Relaxed structures from a DFT study of interstitial H in amorphous Ga-Zn oxide (Ga:Zn = 2:1)

They can include metastable forms and reference structures, such as a clean host or a free molecule. Learned potentials proposed many of the starting structures, and made any amorphous part.

A periodic cell (Ga48HO96Zn24, charge -1), relaxed in HSE06:
169
Lattice="12.835 0 0 0 12.835 0 0 0 12.835" pbc="T T T"
Ga 9.153 8.016 0.041
O 1.221 12.562 0.145
Ga 10.825 3.147 0.23
O 1.39 9.883 0.252
O 4.061 8.644 0.426
O 6.604 2.519 0.547
O 9.158 3.688 0.484
O 11.617 12.244 0.542
O 8.893 0.269 0.672
O 9.347 9.826 0.675
Ga 1.841 1.308 0.764
O 10.845 7.197 0.797
Ga 3.218 10.193 0.813
O 0.737 6.895 0.985
O 3.533 1.795 1.13
O 5.685 5.787 1.075
Ga 0.233 11.183 1.097
Ga 4.204 7.099 1.397
Ga 7.487 1.157 1.533
O 8.562 7.052 1.569
O 6.186 12.751 1.601
Zn 1.605 5.259 1.794
O 12.025 9.716 1.8
Zn 10.583 0.366 1.926
O 11.099 2.439 1.97
H 5.261 4.497 1.959
Ga 6.941 6.602 2.116
Ga 0.136 8.169 2.166
Ga 10.27 9.993 2.284
O 1.093 1.631 2.506
Ga 10.172 6.92 2.579
O 5.629 7.859 2.59
O 3.546 10.729 2.564
O 12.814 4.677 2.65
O 5.037 3.935 2.755
O 3.17 6.309 2.817
O 8.12 2.168 2.908
Ga 12.632 2.91 2.921
O 0.891 11.562 2.851
Zn 3.592 2.322 2.998
Zn 9.603 3.417 3.01
O 9.914 11.634 2.972
Zn 5.001 12.07 2.953
O 1.571 8.644 3.242
O 11.891 7.277 3.37
O 9.645 8.657 3.407
Zn 6.833 3.493 3.487
O 10.223 5.267 3.524
O 7.294 5.429 3.513
Ga 0.511 0.271 3.737
Ga 2.089 10.359 3.657
O 4.579 0.93 3.804
Ga 4.039 5.079 3.897
O 11.551 0.614 3.963
Ga 5.723 9.038 3.971
O 6.15 10.817 4.013
O 2.838 3.7 4.159
Ga 12.122 5.655 4.216
Zn 1.992 7.281 4.502
Ga 10.19 12.051 4.748
O 12.687 3.036 4.787
O 7.125 8.078 4.874
O 1 5.666 4.969
Ga 8.773 8.957 5.002
O 9.636 3.086 5.136
Ga 6.823 6.223 5.098
O 5.007 5.915 5.209
O 4.35 9.037 5.163
O 1.324 0.502 5.333
O 6.622 2.785 5.266
Ga 1.405 3.883 5.305
O 8.672 10.786 5.315
Ga 5.392 1.35 5.371
O 2.144 10.563 5.429
Zn 9.693 4.979 5.517
Zn 11.228 1.915 5.6
Ga 6.959 11.364 5.591
O 11.449 11.308 5.833
O 9.476 0.592 5.86
Ga 8.219 2.032 5.878
O 6.819 0.324 5.995
O 11.361 5.781 6.021
Ga 3.938 10.533 6.229
O 4.238 12.345 6.196
O 8.008 5.548 6.31
Zn 4.407 7.509 6.349
Ga 2.843 0.67 6.355
O 4.02 2.109 6.372
O 2.525 7.222 6.376
O 9.562 8.437 6.526
O 12.617 8.527 6.646
Zn 0.105 12.377 6.65
Zn 11.062 9.696 6.811
Zn 1.426 9.379 6.916
O 5.961 10.6 7.023
O 1.875 3.948 7.072
O 11.837 1.056 7.326
Ga 12.063 6.924 7.302
Ga 2.067 5.773 7.429
Zn 9.988 12.792 7.622
O 8.12 2.853 7.679
O 5.562 7.523 7.837
O 3.051 10.1 7.807
Zn 4.708 3.016 7.948
Ga 7.511 4.63 7.88
Zn 9.064 7.274 7.921
Zn 5.836 12.435 7.903
O 1.929 0.491 7.956
O 0.464 11.054 8.092
O 5.703 4.626 8.192
O 0.573 6.242 8.41
Zn 5.98 9.284 8.5
O 10.414 10.995 8.541
Zn 1.764 2.509 8.559
O 10.888 7.49 8.612
O 7.892 12.518 8.622
O 5.942 1.478 8.723
Ga 2.283 11.592 8.688
O 3.114 5.973 8.935
Ga 4.947 6.165 8.924
O 8.232 5.942 8.951
Ga 11.749 1.457 9.139
Ga 7.845 1.572 9.07
O 9.929 1.243 9.192
O 4.178 12.225 9.252
O 3.466 2.515 9.396
Ga 8.758 11.133 9.51
Ga 12.061 11.108 9.468
O 0.062 2.818 9.554
O 7.705 9.639 9.559
Ga 4.49 1.107 9.886
Ga 1.442 6.44 10.111
O 12.31 12.795 10.243
Ga 11.286 7.92 10.321
O 5.123 9.405 10.396
O 2.001 10.95 10.405
O 12.256 9.59 10.548
O 5.419 6.623 10.612
O 2.155 8.056 10.669
Zn 3.96 10.935 10.73
Zn 7.894 6.532 10.761
O 8.033 2.06 10.86
O 1.641 4.815 11.042
O 12.575 6.843 11.051
O 9.486 11.744 11.091
Zn 9.564 0.871 11.187
Ga 0.331 3.547 11.233
O 9.721 7.616 11.161
Ga 6.784 9.419 11.217
Ga 1.208 9.519 11.226
Zn 4.007 7.93 11.343
O 5.069 0.923 11.584
O 7.139 4.889 11.566
O 11.12 1.791 11.87
Ga 5.419 5.417 12.045
Ga 12.514 0.483 12.063
O 4.366 3.843 12.063
O 7.384 7.961 12.105
Ga 7.799 3.336 12.172
O 7.042 10.975 12.152
O 0.851 2.109 12.261
O 11.965 4.443 12.389
O 3.666 6.272 12.55
Ga 2.724 4.653 12.63
O 3.95 11.4 12.562
Ga 8.735 11.399 12.739
Zn 5.642 12.196 12.697
Ga 4.877 2.256 12.786
Ga 12.192 6.286 12.767

A periodic cell (Ga48O96Zn24), relaxed in r2SCAN:
168
Lattice="12.835 0 0 0 12.835 0 0 0 12.835" pbc="T T T"
Ga 4.965 2.262 0.006
Ga 9.148 8.011 0.06
O 1.319 12.57 0.106
Ga 10.903 3.174 0.225
O 1.412 9.872 0.261
O 9.236 3.741 0.431
O 3.814 8.278 0.408
O 6.717 2.542 0.491
O 11.691 12.29 0.534
O 8.934 0.264 0.644
O 3.078 5.504 0.576
O 9.345 9.82 0.654
Ga 1.908 1.31 0.78
O 10.822 7.184 0.781
O 5.728 5.977 0.896
O 0.714 7.007 0.939
Ga 3.245 9.966 0.862
O 3.541 1.976 1.115
Ga 0.299 11.213 1.093
Ga 7.535 1.152 1.514
Ga 4.136 6.856 1.511
O 6.132 0.006 1.595
O 8.54 7.067 1.571
Zn 1.657 5.516 1.848
O 12.04 9.768 1.804
Zn 10.639 0.386 1.925
O 11.138 2.472 1.958
Ga 6.914 6.624 2.135
Ga 0.125 8.217 2.192
Ga 10.274 10.012 2.265
O 1.096 1.627 2.478
O 0.134 4.716 2.618
Ga 10.182 6.902 2.574
O 5.552 7.816 2.618
O 3.629 10.583 2.572
O 0.99 11.583 2.834
O 8.149 2.162 2.896
Ga 12.689 2.95 2.875
O 5.025 3.858 2.864
O 9.9 11.658 2.936
Zn 3.757 2.35 3.022
Zn 9.62 3.402 3.024
Zn 5.016 12.03 2.959
O 3.161 6.304 3.066
O 1.581 8.644 3.255
Zn 6.798 3.492 3.378
O 11.913 7.253 3.369
O 9.666 8.656 3.371
O 10.275 5.235 3.485
O 7.315 5.443 3.494
Ga 0.548 0.282 3.724
Ga 2.134 10.347 3.676
O 11.574 0.606 3.927
O 4.477 0.811 3.879
Ga 4.093 4.943 3.983
Ga 5.681 9.011 3.99
O 6.148 10.79 4.018
O 2.767 3.634 4.169
Ga 12.156 5.634 4.241
Zn 2.059 7.267 4.516
O 12.59 3.125 4.736
Ga 10.205 12.065 4.714
O 7.12 8.068 4.868
Ga 8.766 8.965 4.948
O 9.637 3.096 5.122
O 1.001 5.654 5.139
Ga 6.796 6.203 5.081
O 6.649 2.798 5.223
O 4.361 8.993 5.24
O 1.339 0.578 5.33
Ga 5.424 1.38 5.336
Ga 1.377 3.797 5.313
O 5 5.878 5.323
O 8.694 10.795 5.287
O 2.177 10.602 5.446
Zn 9.655 4.984 5.477
Zn 11.228 1.922 5.569
Ga 6.978 11.36 5.588
O 9.501 0.607 5.834
Ga 8.225 2.034 5.847
O 11.465 11.356 5.829
O 6.83 0.325 5.979
O 11.292 5.826 5.985
Ga 2.883 0.682 6.332
O 7.983 5.545 6.306
Ga 3.962 10.517 6.267
O 4.271 12.329 6.316
O 4.069 2.124 6.385
O 2.487 7.33 6.411
Zn 4.401 7.466 6.437
O 9.592 8.451 6.458
O 12.607 8.588 6.607
Zn 0.152 12.389 6.63
Zn 11.057 9.75 6.798
Zn 1.479 9.317 6.898
O 6.001 10.567 7.028
O 1.828 3.89 7.082
Ga 11.972 7.004 7.228
O 11.889 1.087 7.289
Ga 1.904 5.767 7.256
Zn 10.055 12.791 7.573
O 8.101 2.849 7.668
Zn 9.038 7.279 7.785
O 3.071 10.071 7.842
Ga 7.49 4.623 7.876
Zn 5.806 12.439 7.882
O 1.98 0.51 7.957
Zn 4.733 2.971 7.984
O 5.487 7.462 8.02
O 0.499 11.078 8.083
O 0.458 6.252 8.316
O 5.7 4.593 8.353
Zn 1.806 2.492 8.543
Zn 6.027 9.259 8.472
O 10.451 10.998 8.51
O 10.835 7.582 8.579
O 7.906 12.503 8.578
Ga 2.307 11.594 8.684
O 5.943 1.46 8.768
O 2.961 5.942 8.815
O 8.285 5.963 8.872
Ga 7.868 1.539 9.034
Ga 4.772 6.073 8.974
Ga 11.794 1.485 9.101
O 9.972 1.23 9.153
O 4.205 12.209 9.292
Ga 12.093 11.147 9.449
O 3.477 2.542 9.483
O 7.742 9.627 9.526
Ga 8.788 11.136 9.466
O 0.107 2.84 9.55
Ga 4.498 1.097 9.947
Ga 1.347 6.498 9.954
O 12.361 12.828 10.23
Ga 11.326 8.003 10.259
O 5.169 9.29 10.389
O 2.05 10.953 10.42
O 12.289 9.631 10.544
Zn 8.305 6.561 10.656
O 2.133 8.031 10.666
Zn 4.007 10.899 10.712
O 8.073 1.971 10.837
O 1.665 4.856 10.918
O 4.624 6.193 10.911
O 12.55 6.832 10.977
Zn 9.666 0.847 11.142
O 9.544 11.725 11.053
Ga 0.378 3.547 11.227
O 9.799 7.712 11.176
Ga 6.852 9.391 11.187
Ga 1.229 9.541 11.237
Zn 3.97 8.056 11.322
O 7.457 4.9 11.364
O 4.978 0.857 11.679
Ga 3.272 4.892 11.733
O 11.188 1.826 11.842
O 4.75 3.82 11.869
O 7.387 7.834 11.972
Ga 12.592 0.517 12.05
Ga 7.945 3.276 12.098
Ga 5.884 5.35 12.061
O 7.078 10.946 12.133
O 0.931 2.162 12.288
O 12.075 4.474 12.41
O 4.138 11.035 12.582
Ga 12.199 6.34 12.731
Ga 8.777 11.403 12.7
Zn 5.652 12.139 12.725
